Relaxed structures: P63mc BeO(0001)A on Fm-3m Li2O(111)

4 cells of BeO(0001)A on 3 of Li2O(111), with [2-1-10] along [1-21]; the film is strained by +4.0% and +4.0% in the plane and −1.3% along its normal. The learned potential PET-MAD placed the film on the substrate, for up to three pairs of terminations. DFT then relaxed up to 6 Å on each side of the interface, with the rest of the substrate held and the rest of the film rigid, and the same atoms of each slab alone.

The interface (36 Be, 42 Li and 57 O atoms), relaxed in r2SCAN+rVV10:
135
Lattice="0 5.5906 0 -4.8416 -2.7953 0 0 0 50.4" pbc="T T F"
Li -4.84 -0.934 6.99
Li -3.226 1.861 6.99
Li -1.612 4.657 6.99
O -3.225 -0.001 7.617
O -4.839 2.794 7.617
O -1.611 2.794 7.617
Li -4.837 0.932 8.276
Li -1.61 0.932 8.276
Li -3.223 3.727 8.276
Li -3.227 -0.002 9.587
Li -1.614 2.793 9.587
Li 0 5.588 9.587
O -4.837 0.931 10.244
O -1.609 0.931 10.244
O -3.223 3.726 10.244
Li -4.84 -0.934 10.891
Li -3.227 1.862 10.891
Li -1.613 4.657 10.891
Li -3.228 -1.864 12.196
Li -1.614 0.932 12.196
Li 0 3.727 12.196
O -1.614 -0.932 12.855
O -3.228 1.863 12.855
O 0 1.864 12.855
Li -3.228 0 13.514
Li 0 0 13.514
Li -1.614 2.795 13.514
Li -1.614 -0.932 14.832
Li -3.228 1.863 14.832
Li 0 1.864 14.832
O -3.228 0 15.491
O 0 0 15.491
O -1.614 2.795 15.491
Li -3.228 -1.864 16.15
Li -1.614 0.932 16.15
Li 0 3.727 16.15
Li -3.228 0 17.467
Li 0 0 17.467
Li -1.614 2.795 17.467
O -3.228 -1.863 18.126
O -1.614 0.932 18.126
O 0 3.727 18.126
Li -1.614 -0.932 18.785
Li -3.228 1.863 18.785
Li 0 1.864 18.785
Li -1.615 0.935 20.087
Li -3.227 3.721 20.125
Li -0.002 3.736 20.085
O -0.003 1.834 20.741
O -3.225 1.915 20.778
O -1.613 4.63 20.752
Li -0.093 -0.024 21.421
Li -3.245 0.06 21.369
Li -1.508 2.758 21.418
Li -4.705 -1.034 22.813
Li -3.22 2.123 22.764
Li -1.768 4.561 22.768
O -3.255 0.07 23.176
O -0.206 -0.043 23.478
O -1.387 2.741 23.497
Li -1.815 0.898 23.819
Li -4.689 0.973 23.777
Li -3.19 -1.291 24.898
Be -0.504 -0.01 25.164
Be -1.025 2.649 25.163
O -2.199 0.067 25.708
O -4.777 1.319 25.707
O -0.065 1.44 25.686
Be -3.149 1.313 25.831
O -2.451 2.699 25.804
Be -4.799 -1.401 27.275
Be -2.284 -0.106 27.309
Be -2.383 2.811 27.371
Be -0.011 4.133 27.368
O -3.196 1.333 27.818
O -3.178 -1.417 27.861
O -0.732 -0.051 27.873
O -0.778 2.766 27.882
Be -3.18 -1.439 29.494
Be -0.76 -0.041 29.494
Be -3.18 1.356 29.494
Be -0.76 2.754 29.494
O -4.795 -1.439 30.004
O -2.374 -0.042 30.004
O -4.795 1.356 30.004
O -2.374 2.754 30.004
Be -4.795 -1.439 31.65
Be -2.375 -0.042 31.65
Be -4.795 1.356 31.65
Be -2.375 2.754 31.65
O -3.181 -1.439 32.159
O -0.76 -0.042 32.159
O -3.181 1.356 32.159
O -0.76 2.754 32.159
Be -3.18 -1.439 33.805
Be -0.76 -0.041 33.805
Be -3.18 1.356 33.805
Be -0.76 2.754 33.805
O -4.795 -1.439 34.315
O -2.374 -0.042 34.315
O -4.795 1.356 34.315
O -2.374 2.754 34.315
Be -4.795 -1.439 35.961
Be -2.375 -0.042 35.961
Be -4.795 1.356 35.961
Be -2.375 2.754 35.961
O -3.181 -1.439 36.469
O -0.76 -0.042 36.469
O -3.181 1.356 36.469
O -0.76 2.754 36.469
Be -3.18 -1.439 38.116
Be -0.76 -0.041 38.116
Be -3.18 1.356 38.116
Be -0.76 2.754 38.116
O -4.795 -1.439 38.626
O -2.374 -0.042 38.626
O -4.795 1.356 38.626
O -2.374 2.754 38.626
Be -4.792 1.361 40.237
Be -4.785 -1.43 40.273
Be -2.37 -0.051 40.269
Be -2.367 2.743 40.273
O -0.757 -0.034 40.736
O -3.176 1.342 40.743
O -0.754 2.761 40.747
O -3.168 -1.45 40.878
Be -0.703 -0.142 42.355
Be -3.31 1.35 42.355
Be -0.688 2.86 42.354
Be -3.167 -1.445 42.585
O -4.801 1.362 42.814
O -2.32 0.062 42.973
O -0.081 1.358 42.971
O -2.317 2.652 42.981
Be -1.573 1.358 43.479

The strained slab of P63mc BeO(0001)A alone (36 Be and 36 O atoms), relaxed in r2SCAN+rVV10:
72
Lattice="0 5.5906 0 -4.8416 -2.7953 0 0 0 32" pbc="T T F"
Be -0.792 0.014 7.042
Be -3.129 1.363 7.042
Be -0.792 2.712 7.042
O -2.325 0.057 7.201
O -4.799 1.363 7.175
O -0.062 1.363 7.202
O -2.325 2.669 7.202
Be -4.753 -1.432 8.783
Be -2.4 -0.073 8.783
Be -2.401 2.8 8.783
Be -4.799 1.363 8.889
O -3.185 -1.432 9.349
O -0.755 -0.05 9.342
O -3.202 1.363 9.342
O -0.756 2.776 9.342
Be -3.185 -1.432 10.976
Be -0.764 -0.034 10.976
Be -3.185 1.363 10.976
Be -0.764 2.761 10.976
O -4.799 -1.432 11.486
O -2.379 -0.035 11.486
O -4.799 1.363 11.486
O -2.379 2.761 11.486
Be -4.8 -1.433 13.132
Be -2.379 -0.035 13.132
Be -4.8 1.363 13.132
Be -2.379 2.76 13.132
O -3.185 -1.432 13.641
O -0.764 -0.035 13.641
O -3.185 1.363 13.641
O -0.764 2.761 13.641
Be -3.185 -1.432 15.287
Be -0.764 -0.034 15.287
Be -3.185 1.363 15.287
Be -0.764 2.761 15.287
O -4.799 -1.432 15.797
O -2.379 -0.035 15.797
O -4.799 1.363 15.797
O -2.379 2.761 15.797
Be -4.8 -1.433 17.443
Be -2.379 -0.035 17.443
Be -4.8 1.363 17.443
Be -2.379 2.76 17.443
O -3.185 -1.432 17.952
O -0.764 -0.035 17.952
O -3.185 1.363 17.952
O -0.764 2.761 17.952
Be -3.185 -1.432 19.598
Be -0.764 -0.034 19.598
Be -3.185 1.363 19.598
Be -0.764 2.761 19.598
O -4.799 -1.432 20.108
O -2.379 -0.035 20.108
O -4.799 1.363 20.108
O -2.379 2.761 20.108
Be -4.796 1.368 21.719
Be -4.789 -1.423 21.756
Be -2.374 -0.044 21.751
Be -2.371 2.75 21.756
O -0.762 -0.027 22.218
O -3.18 1.349 22.225
O -0.758 2.768 22.23
O -3.173 -1.443 22.36
Be -0.707 -0.135 23.837
Be -3.314 1.357 23.837
Be -0.692 2.867 23.837
Be -3.172 -1.438 24.067
O -4.806 1.369 24.296
O -2.325 0.069 24.455
O -0.085 1.365 24.453
O -2.321 2.659 24.463
Be -1.577 1.365 24.961

The interface (36 Be, 42 Li and 57 O atoms), relaxed in r2SCAN+rVV10:
135
Lattice="0 5.5906 0 -4.8416 -2.7953 0 0 0 51.2" pbc="T T F"
Li -4.84 -0.934 6.673
Li -3.226 1.861 6.673
Li -1.612 4.657 6.673
O -3.225 -0.001 7.3
O -4.839 2.794 7.3
O -1.611 2.794 7.3
Li -4.837 0.932 7.958
Li -1.61 0.932 7.958
Li -3.223 3.727 7.958
Li -3.227 -0.002 9.27
Li -1.614 2.793 9.27
Li 0 5.588 9.27
O -4.837 0.931 9.927
O -1.609 0.931 9.927
O -3.223 3.726 9.927
Li -4.84 -0.934 10.574
Li -3.227 1.862 10.574
Li -1.613 4.657 10.574
Li -3.228 -1.864 11.879
Li -1.614 0.932 11.879
Li 0 3.727 11.879
O -1.614 -0.932 12.538
O -3.228 1.863 12.538
O 0 1.864 12.538
Li -3.228 0 13.197
Li 0 0 13.197
Li -1.614 2.795 13.197
Li -1.614 -0.932 14.515
Li -3.228 1.863 14.515
Li 0 1.864 14.515
O -3.228 0 15.174
O 0 0 15.174
O -1.614 2.795 15.174
Li -3.228 -1.864 15.832
Li -1.614 0.932 15.832
Li 0 3.727 15.832
Li -3.228 0 17.15
Li 0 0 17.15
Li -1.614 2.795 17.15
O -3.228 -1.863 17.809
O -1.614 0.932 17.809
O 0 3.727 17.809
Li -1.614 -0.932 18.468
Li -3.228 1.863 18.468
Li 0 1.864 18.468
Li -3.228 -1.863 19.795
Li -1.614 0.932 19.784
Li 0 3.728 19.784
O -4.838 -0.933 20.442
O -1.618 -0.933 20.442
O -3.228 1.869 20.442
Li -3.229 0.022 21.105
Li -0.018 -0.01 21.105
Li -1.596 2.786 21.105
Li -4.799 -0.958 22.433
Li -1.659 -0.954 22.433
Li -3.226 1.915 22.433
O -3.228 0.028 23.081
O -0.024 -0.013 23.081
O -1.591 2.783 23.081
Li -0.001 3.728 23.638
Li -1.615 0.933 23.654
Li -3.229 -1.863 23.886
O -3.23 -1.865 25.792
Be -4.58 -1.868 26.74
Be -2.557 -0.694 26.74
Be -2.552 2.557 26.739
O -1.616 0.93 27.092
Be -0.002 3.725 27.35
O -4.068 -0.416 27.46
O -4.066 2.275 27.46
O -1.555 3.726 27.46
Be -1.616 0.93 28.831
Be -4.024 -0.49 29.071
Be -4.024 2.35 29.071
Be -1.642 3.725 29.071
O -2.418 -0.459 29.523
O -0.013 0.93 29.523
O -2.418 2.318 29.523
O -0.002 3.725 29.555
Be -2.423 -0.468 31.17
Be -0.002 0.93 31.17
Be -2.423 2.328 31.17
Be -0.002 3.725 31.17
O -4.037 -0.468 31.68
O -1.617 0.93 31.68
O -4.037 2.327 31.68
O -1.617 3.725 31.68
Be -4.038 -0.468 33.326
Be -1.617 0.929 33.326
Be -4.038 2.327 33.326
Be -1.617 3.725 33.326
O -2.423 -0.468 33.834
O -0.002 0.93 33.834
O -2.423 2.327 33.834
O -0.002 3.725 33.834
Be -2.423 -0.468 35.48
Be -0.002 0.93 35.48
Be -2.423 2.328 35.48
Be -0.002 3.725 35.48
O -4.037 -0.468 35.99
O -1.617 0.93 35.99
O -4.037 2.327 35.99
O -1.617 3.725 35.99
Be -4.038 -0.468 37.637
Be -1.617 0.929 37.637
Be -4.038 2.327 37.637
Be -1.617 3.725 37.637
O -2.423 -0.468 38.145
O -0.002 0.93 38.145
O -2.423 2.327 38.145
O -0.002 3.725 38.145
Be -2.423 -0.468 39.791
Be -0.002 0.93 39.791
Be -2.423 2.328 39.791
Be -0.002 3.725 39.791
O -4.037 -0.468 40.301
O -1.617 0.93 40.301
O -4.037 2.327 40.301
O -1.617 3.725 40.301
Be -4.058 -0.432 41.933
Be -1.616 0.93 41.936
Be -4.059 2.293 41.933
Be -1.577 3.726 41.933
O -0.003 3.725 42.414
O -2.412 -0.446 42.465
O -0.026 0.931 42.465
O -2.412 2.307 42.465
Be -4.526 -1.865 44.031
Be -2.58 -0.737 44.033
Be -2.58 2.601 44.031
Be -0.002 3.727 44.135
O -4.032 -0.476 44.512
O -4.031 2.336 44.512
O -1.625 3.727 44.512

The strained slab of P63mc BeO(0001)A alone (36 Be and 36 O atoms), relaxed in r2SCAN+rVV10:
72
Lattice="0 5.5906 0 -4.8416 -2.7953 0 0 0 32" pbc="T T F"
O -3.231 -1.864 6.632
Be -4.566 -1.865 7.581
Be -2.564 -0.71 7.58
Be -2.564 2.572 7.58
O -1.615 0.93 7.944
Be -0.003 3.726 8.201
O -4.068 -0.413 8.307
O -4.068 2.274 8.307
O -1.554 3.726 8.307
Be -1.616 0.931 9.66
Be -4.023 -0.491 9.914
Be -4.023 2.352 9.914
Be -1.644 3.726 9.914
O -2.419 -0.459 10.37
O -0.011 0.931 10.37
O -2.419 2.321 10.37
O -0.003 3.726 10.403
Be -2.423 -0.467 12.012
Be -0.002 0.931 12.012
Be -2.423 2.329 12.012
Be -0.002 3.726 12.012
O -4.037 -0.467 12.522
O -1.617 0.93 12.522
O -4.037 2.328 12.522
O -1.617 3.726 12.522
Be -4.038 -0.467 14.168
Be -1.617 0.93 14.168
Be -4.038 2.328 14.168
Be -1.617 3.726 14.168
O -2.423 -0.467 14.677
O -0.002 0.93 14.677
O -2.423 2.328 14.677
O -0.002 3.726 14.677
Be -2.423 -0.467 16.323
Be -0.002 0.931 16.323
Be -2.423 2.329 16.323
Be -0.002 3.726 16.323
O -4.037 -0.467 16.833
O -1.617 0.93 16.833
O -4.037 2.328 16.833
O -1.617 3.726 16.833
Be -4.038 -0.467 18.479
Be -1.617 0.93 18.479
Be -4.038 2.328 18.479
Be -1.617 3.726 18.479
O -2.423 -0.467 18.988
O -0.002 0.93 18.988
O -2.423 2.328 18.988
O -0.002 3.726 18.988
Be -2.423 -0.467 20.634
Be -0.002 0.931 20.634
Be -2.423 2.329 20.634
Be -0.002 3.726 20.634
O -4.037 -0.467 21.144
O -1.617 0.93 21.144
O -4.037 2.328 21.144
O -1.617 3.726 21.144
Be -4.058 -0.431 22.776
Be -1.616 0.931 22.778
Be -4.059 2.293 22.776
Be -1.577 3.727 22.776
O -2.412 -0.445 23.308
O -0.026 0.931 23.307
O -2.412 2.308 23.307
O -0.004 3.726 23.256
Be -4.526 -1.864 24.873
Be -2.58 -0.736 24.875
Be -2.58 2.602 24.873
Be -0.002 3.727 24.977
O -4.032 -0.475 25.355
O -4.031 2.337 25.355
O -1.625 3.728 25.354
